Relaxed structures: Pnma NiSi(111) on I41/amd Mo2N(001)

3 cells of NiSi(111) on 6 of Mo2N(001), with [1-10] along [110]; the film is strained by −0.3% and −4.3% in the plane and +1.8% along its normal. The learned potential PET-MAD placed the film on the substrate, for up to three pairs of terminations. DFT then relaxed up to 6 Å on each side of the interface, with the rest of the substrate held and the rest of the film rigid, and the same atoms of each slab alone.

The interface (72 Mo, 36 N, 60 Ni and 60 Si atoms), relaxed in r2SCAN+rVV10:
228
Lattice="4.2552 4.2552 0 -12.7657 12.7657 0 0 0 38.4" pbc="T T F"
N -0.026 2.052 7.333
N -4.282 6.308 7.333
N -0.026 6.308 7.333
N -8.537 10.563 7.333
N -4.282 10.563 7.333
N -8.537 14.818 7.333
Mo -2.152 2.256 7.628
Mo 2.103 2.256 7.628
Mo -6.408 6.511 7.628
Mo -2.152 6.512 7.628
Mo -10.663 10.767 7.628
Mo -6.408 10.767 7.628
Mo -0.014 4.224 7.675
Mo -4.269 8.479 7.675
Mo -0.014 8.479 7.675
Mo -8.525 12.735 7.675
Mo -4.269 12.735 7.675
Mo -8.525 16.99 7.675
Mo -2.151 4.263 9.385
Mo 2.104 4.263 9.385
Mo -6.407 8.518 9.385
Mo -2.151 8.518 9.385
Mo -10.662 12.773 9.385
Mo -6.407 12.773 9.385
Mo -0.03 2.08 9.502
Mo -4.285 6.335 9.502
Mo -0.03 6.335 9.502
Mo -8.54 10.59 9.502
Mo -4.285 10.59 9.502
Mo -8.54 14.845 9.502
N 2.089 2.107 9.625
N -2.166 6.362 9.625
N 2.089 6.362 9.625
N -6.421 10.617 9.625
N -2.166 10.617 9.625
N -6.421 14.873 9.625
Mo -0.034 4.277 11.429
Mo 4.221 4.278 11.429
Mo -4.289 8.533 11.429
Mo -0.034 8.533 11.429
Mo -8.544 12.788 11.429
Mo -4.289 12.788 11.429
N -2.178 4.256 11.511
N 2.077 4.256 11.511
N -6.433 8.511 11.511
N -2.178 8.511 11.511
N -10.688 12.767 11.511
N -6.433 12.767 11.511
Mo -2.111 2.131 11.695
Mo -6.366 6.386 11.695
Mo -2.111 6.386 11.695
Mo -10.621 10.641 11.695
Mo -6.366 10.641 11.695
Mo -10.621 14.897 11.695
Mo -0.042 2.131 13.298
Mo -4.263 6.377 13.313
Mo -4.226 10.639 13.326
Mo -8.466 14.882 13.35
Mo -0.002 6.39 13.416
N 0.011 4.238 13.537
N 4.245 4.255 13.523
N -4.271 8.516 13.518
N -0.009 8.518 13.534
Mo -8.513 10.63 13.468
N -8.534 12.775 13.539
Mo -2.115 4.246 13.573
Mo 2.116 4.309 13.598
Mo -6.406 8.507 13.583
Mo -2.149 8.516 13.621
Mo -10.659 12.69 13.587
Mo -6.389 12.76 13.625
N -4.269 12.755 13.554
Mo -2.115 2.141 15.302
N 0.03 2.152 15.332
Mo -2.127 6.378 15.279
Mo -10.648 10.655 15.332
Mo -6.365 6.38 15.397
N -4.247 6.363 15.37
Mo -6.368 10.621 15.426
N -4.235 10.624 15.389
N -8.533 14.897 15.435
Mo 2.13 2.193 15.646
Mo 4.201 4.253 15.626
N 0.008 6.394 15.565
Mo -4.296 8.471 15.62
N -8.533 10.597 15.639
Mo -8.556 12.76 15.649
Mo -4.231 4.246 15.672
Mo 0.002 4.296 15.681
Mo -4.396 12.734 15.701
N -2.161 2.181 17.294
N -2.093 6.387 17.268
Mo -2.131 8.489 17.262
N -10.691 10.736 17.341
Mo -6.457 12.808 17.312
Mo -0.034 2.042 17.384
Mo 2.106 4.35 17.382
N -6.557 10.598 17.436
N -2.215 10.553 17.428
Mo -10.637 12.81 17.354
Mo -2.118 4.31 17.537
Mo -4.307 6.444 17.474
Mo -4.515 10.484 17.472
Mo -8.594 14.94 17.567
N 2.009 2.216 17.845
Mo 0.034 6.417 17.802
Mo -6.578 8.295 17.9
Mo -8.581 10.712 17.901
Si -8.606 12.795 19.272
Si -3.356 8.146 19.418
Si -0.74 8.23 19.496
Si -0.753 2.625 19.649
Ni 3.533 4.538 19.587
Ni -6.357 11.536 19.643
Si -6.121 13.802 19.561
Si 2.426 2.566 19.709
Si -1.344 5.527 19.798
Ni -3.632 5.783 19.812
Si -4.014 11.448 19.76
Si -11.285 12.692 19.799
Si 1.335 5.393 19.879
Si -7.497 9.552 19.912
Ni -2.747 3.486 20.049
Si -5.583 7.043 20.022
Ni -5.18 9.344 20.022
Ni -8.158 14.873 20.127
Ni -9.961 11.255 20.909
Ni -2.917 9.859 20.996
Ni 0.849 1.75 21.122
Ni -0.123 4.133 21.134
Ni -2.068 7.372 21.203
Ni -4.856 13.036 21.316
Si 3.345 4.548 21.875
Si -6.622 11.627 21.9
Si -3.789 5.948 22.007
Ni 0.185 7.952 22.191
Ni -6.814 9.374 22.209
Ni -9.645 15.042 22.219
Si -1.874 3.438 22.334
Si -4.606 9.093 22.292
Si -7.414 14.787 22.307
Si -0.86 5.872 22.417
Si -3.655 11.518 22.433
Si -10.736 12.982 22.354
Ni 1.383 5.614 22.488
Ni -5.713 7.04 22.53
Ni -8.526 12.732 22.482
Si 1.192 3.344 22.805
Si -1.733 9.016 22.786
Si -8.779 10.487 22.79
Ni -0.585 1.903 23.465
Ni -3.43 7.572 23.515
Ni -6.254 13.245 23.497
Ni -8.143 16.498 23.736
Ni -2.525 5.139 23.802
Ni -5.34 10.811 23.765
Si 0.011 7.968 24.463
Si -7.066 9.391 24.474
Si -9.89 15.068 24.474
Ni -0.207 5.713 24.717
Ni -3.043 11.387 24.717
Ni -10.136 12.805 24.717
Si -1.287 3.609 24.935
Si 1.986 5.461 24.868
Si -5.106 6.88 24.868
Si -4.124 9.283 24.935
Si -7.943 12.553 24.868
Si -6.961 14.957 24.935
Ni 0.904 3.354 25.087
Ni -1.933 9.028 25.087
Ni -9.025 10.446 25.087
Si 0.676 1.096 25.315
Si -2.161 6.769 25.315
Si -4.998 12.443 25.315
Ni 3.217 3.921 26.016
Ni -3.875 5.339 26.016
Ni -6.712 11.013 26.016
Ni 1.289 7.149 26.294
Ni -5.803 8.568 26.294
Ni -8.64 14.242 26.294
Si -0.419 5.706 27.008
Si -3.256 11.38 27.008
Si -10.348 12.798 27.008
Ni -0.647 3.442 27.213
Ni -3.484 9.116 27.213
Ni -6.32 14.789 27.213
Si 1.578 3.149 27.401
Si -1.259 8.822 27.401
Si -8.351 10.241 27.401
Si 2.511 5.63 27.472
Si -4.581 7.048 27.472
Si -7.418 12.722 27.472
Ni 0.469 1.083 27.617
Ni -2.368 6.756 27.617
Ni -5.204 12.43 27.617
Si -2.645 4.506 27.841
Si -5.482 10.18 27.841
Si -8.319 15.853 27.841
Ni -0.089 7.295 28.605
Ni -7.181 8.713 28.605
Ni -10.017 14.387 28.605
Ni 0.857 4.862 28.752
Ni -6.235 6.28 28.752
Ni -9.072 11.954 28.752
Si -0.926 3.384 29.477
Si -3.763 9.058 29.477
Si -6.6 14.732 29.477
Ni 3.111 5.362 29.712
Ni -3.981 6.78 29.712
Ni -6.818 12.454 29.712
Si -1.761 6.584 30.047
Si -4.598 12.257 30.047
Si -11.69 13.676 30.047
Si 2.031 3.369 30.107
Ni -2.818 4.517 30.081
Si -0.806 9.042 30.107
Ni -5.655 10.191 30.081
Si -7.898 10.46 30.107
Ni -8.492 15.865 30.081
Si 1.261 6.509 30.443
Si -5.831 7.928 30.443
Si -8.668 13.601 30.443
Ni -0.382 5.068 30.862
Ni -3.219 10.742 30.862
Ni -10.311 12.161 30.862
Ni 0.264 2.653 31.168
Ni -2.573 8.326 31.168
Ni -9.665 9.745 31.168

The strained slab of Pnma NiSi(111) alone (60 Ni and 60 Si atoms), relaxed in r2SCAN+rVV10:
120
Lattice="4.2552 4.2552 0 -12.7657 12.7657 0 0 0 25.6" pbc="T T F"
Si -0.571 2.481 6.9
Si -3.408 8.154 6.9
Si -6.244 13.828 6.899
Ni 3.544 4.506 7.217
Si -1.26 5.807 7.209
Ni -3.549 5.924 7.217
Si -4.097 11.48 7.209
Ni -6.386 11.598 7.217
Si -11.188 12.899 7.208
Si -0.295 8.117 7.284
Si -7.388 9.536 7.284
Si -10.223 15.21 7.284
Ni -2.343 3.723 7.523
Ni -5.18 9.397 7.523
Ni -8.016 15.071 7.523
Si 1.555 5.697 7.668
Si -5.538 7.115 7.668
Si -8.374 12.79 7.669
Ni -0.059 4.238 8.391
Ni -2.896 9.911 8.391
Ni -9.987 11.33 8.391
Ni 0.828 1.799 8.694
Ni -2.009 7.472 8.694
Ni -4.846 13.146 8.694
Si 3.334 4.594 9.417
Si -3.758 6.013 9.417
Si -6.595 11.686 9.418
Si -1.739 3.442 9.738
Ni 0.293 8.002 9.663
Si -4.576 9.115 9.738
Ni -6.799 9.42 9.663
Si -7.412 14.789 9.738
Ni -9.635 15.094 9.663
Si -0.832 5.915 9.86
Si -3.668 11.588 9.86
Si -10.76 13.007 9.86
Ni 1.376 5.643 10.053
Ni -5.716 7.061 10.053
Ni -8.553 12.735 10.053
Si 1.15 3.388 10.253
Si -1.687 9.061 10.253
Si -8.779 10.48 10.253
Ni -0.559 1.927 10.989
Ni -3.396 7.601 10.989
Ni -6.233 13.274 10.989
Ni -2.471 5.156 11.236
Ni -5.307 10.83 11.236
Ni -8.144 16.503 11.236
Si 0.053 7.993 11.94
Si -7.04 9.411 11.94
Si -9.876 15.085 11.94
Ni -0.185 5.73 12.199
Ni -3.022 11.403 12.199
Ni -10.114 12.822 12.199
Si 2.007 5.478 12.349
Si -5.085 6.896 12.349
Si -7.922 12.57 12.349
Si -1.266 3.626 12.417
Si -4.103 9.3 12.417
Si -6.939 14.973 12.417
Ni 0.925 3.371 12.568
Ni -1.912 9.045 12.568
Ni -9.004 10.463 12.568
Si 0.697 1.113 12.797
Si -2.14 6.786 12.797
Si -4.976 12.46 12.797
Ni 3.239 3.937 13.497
Ni -3.853 5.356 13.497
Ni -6.69 11.029 13.497
Ni 1.31 7.166 13.776
Ni -5.782 8.585 13.776
Ni -8.619 14.258 13.776
Si -0.398 5.723 14.49
Si -3.235 11.396 14.49
Si -10.327 12.815 14.49
Ni -0.626 3.459 14.694
Ni -3.462 9.132 14.694
Ni -6.299 14.806 14.694
Si 1.599 3.166 14.882
Si -1.238 8.839 14.882
Si -8.33 10.258 14.882
Si 2.533 5.646 14.954
Si -4.559 7.065 14.954
Si -7.396 12.738 14.954
Ni 0.491 1.099 15.098
Ni -2.346 6.773 15.098
Ni -5.183 12.447 15.098
Si -2.624 4.523 15.322
Si -5.461 10.196 15.322
Si -8.297 15.87 15.322
Ni -0.067 7.312 16.087
Ni -7.159 8.73 16.087
Ni -9.996 14.404 16.087
Ni 0.879 4.879 16.233
Ni -6.213 6.297 16.233
Ni -9.05 11.971 16.233
Si -0.905 3.401 16.959
Si -3.742 9.075 16.959
Si -6.579 14.748 16.959
Ni -1.123 1.123 17.193
Ni -3.96 6.797 17.193
Ni -6.796 12.471 17.193
Si -1.74 6.6 17.528
Si -4.577 12.274 17.528
Si -11.669 13.693 17.528
Si 2.052 3.385 17.588
Ni -2.797 4.534 17.563
Si -0.785 9.059 17.588
Ni -5.634 10.208 17.563
Si -7.877 10.477 17.588
Ni -8.471 15.881 17.563
Si 1.282 6.526 17.925
Si -5.81 7.944 17.925
Si -8.647 13.618 17.925
Ni -0.361 5.085 18.344
Ni -3.198 10.759 18.344
Ni -10.29 12.177 18.344
Ni 0.285 2.669 18.649
Ni -2.552 8.343 18.649
Ni -9.643 9.761 18.649
